Relaxed crystal structures

SrFeN2 (P-1), relaxed in r2SCAN+rVV10:
{"group": "P-1", "cell": {"a": 5.517, "b": 6.193, "c": 7.278, "alpha": 91.36, "beta": 90.6, "gamma": 114.7}, "sites": [["Sr", "2i", 0.1714, 0.342, 0.4392], ["Sr", "2i", 0.3277, 0.6623, 0.9245], ["Fe", "2i", 0.0605, 0.128, 0.8656], ["Fe", "2i", 0.4435, 0.8884, 0.356], ["N", "2i", 0.0968, 0.1978, 0.1041], ["N", "2i", 0.1003, 0.7181, 0.2475], ["N", "2i", 0.374, 0.2605, 0.7684], ["N", "2i", 0.3985, 0.7819, 0.5964]]}

RbVN2 (Cmce), relaxed in r2SCAN+rVV10:
{"group": "Cmce", "cell": {"a": 5.921, "b": 12.023, "c": 8.118}, "sites": [["Rb", "8f", 0, 0.1639, 0.0637], ["V", "8f", 0, 0.048, 0.6419], ["N", "8e", 0.25, 0.4104, 0.25], ["N", "8f", 0, 0.0934, 0.4297]]}

KVN2 (C2/c), relaxed in r2SCAN+rVV10:
{"group": "C2/c", "cell": {"a": 5.78, "b": 11.451, "c": 8.093, "beta": 96.62}, "sites": [["K", "8f", 0.7772, 0.9116, 0.0598], ["V", "8f", 0.7537, 0.7983, 0.6434], ["N", "4e", 0, 0.1259, 0.25], ["N", "4e", 0, 0.6941, 0.25], ["N", "8f", 0.6977, 0.8465, 0.4311]]}

KVN2 (C2/c), relaxed in r2SCAN:
{"group": "C2/c", "cell": {"a": 5.798, "b": 11.565, "c": 8.169, "beta": 96.27}, "sites": [["K", "8f", 0.7762, 0.9115, 0.0571], ["V", "8f", 0.7533, 0.7965, 0.6432], ["N", "4e", 0, 0.1305, 0.25], ["N", "4e", 0, 0.6968, 0.25], ["N", "8f", 0.699, 0.8462, 0.4339]]}

RbVN2 (C2/c), relaxed in r2SCAN+rVV10:
{"group": "C2/c", "cell": {"a": 5.895, "b": 12.009, "c": 8.143, "beta": 93.5}, "sites": [["Rb", "8f", 0.765, 0.9135, 0.0639], ["V", "8f", 0.752, 0.797, 0.6423], ["N", "4e", 0, 0.1453, 0.25], ["N", "4e", 0, 0.6801, 0.25], ["N", "8f", 0.7232, 0.8433, 0.4312]]}

KVN2 (C2/c), relaxed in r2SCAN+rVV10:
{"group": "C2/c", "cell": {"a": 7.125, "b": 9.492, "c": 5.114, "beta": 121.16}, "sites": [["K", "4e", 0, 0.3535, 0.25], ["V", "4e", 0, 0.9881, 0.25], ["N", "8f", 0.1534, 0.0904, 0.1329]]}

KMoN2 (C2/c), relaxed in r2SCAN+rVV10:
{"group": "C2/c", "cell": {"a": 5.809, "b": 11.759, "c": 8.539, "beta": 100.75}, "sites": [["K", "8f", 0.784, 0.9171, 0.0519], ["Mo", "8f", 0.7589, 0.7963, 0.6472], ["N", "4e", 0, 0.1046, 0.25], ["N", "4e", 0, 0.709, 0.25], ["N", "8f", 0.6687, 0.8504, 0.4349]]}

KTcN2 (Cmce), relaxed in r2SCAN+rVV10:
{"group": "Cmce", "cell": {"a": 6.051, "b": 11.761, "c": 8.006}, "sites": [["K", "8f", 0, 0.165, 0.0636], ["Tc", "8f", 0, 0.0539, 0.6362], ["N", "8e", 0.25, 0.4025, 0.25], ["N", "8f", 0, 0.1053, 0.4075]]}

KReN2 (Cmce), relaxed in r2SCAN+rVV10:
{"group": "Cmce", "cell": {"a": 6.069, "b": 11.82, "c": 8.111}, "sites": [["K", "8f", 0, 0.1639, 0.065], ["Re", "8f", 0, 0.0554, 0.6357], ["N", "8e", 0.25, 0.402, 0.25], ["N", "8f", 0, 0.1044, 0.4069]]}

KNbN2 (C2/c), relaxed in r2SCAN+rVV10:
{"group": "C2/c", "cell": {"a": 6.066, "b": 11.488, "c": 9.115, "beta": 99.68}, "sites": [["K", "8f", 0.7887, 0.9155, 0.0354], ["Nb", "8f", 0.7513, 0.7879, 0.6479], ["N", "4e", 0, 0.1199, 0.25], ["N", "4e", 0, 0.7374, 0.25], ["N", "8f", 0.6581, 0.8501, 0.4498]]}

RbVN2 (Pbca), relaxed in r2SCAN+rVV10:
{"group": "Pbca", "cell": {"a": 5.724, "b": 11.528, "c": 16.231}, "sites": [["Rb", "8c", 0.2203, 0.2473, 0.1878], ["Rb", "8c", 0.2503, 0.0032, 0.5616], ["V", "8c", 0.228, 0.2448, 0.4375], ["V", "8c", 0.2498, 0.0027, 0.8121], ["N", "8c", 0.0351, 0.5069, 0.2323], ["N", "8c", 0.0508, 0.7308, 0.0135], ["N", "8c", 0.2078, 0.6135, 0.3835], ["N", "8c", 0.2205, 0.1377, 0.8655]]}
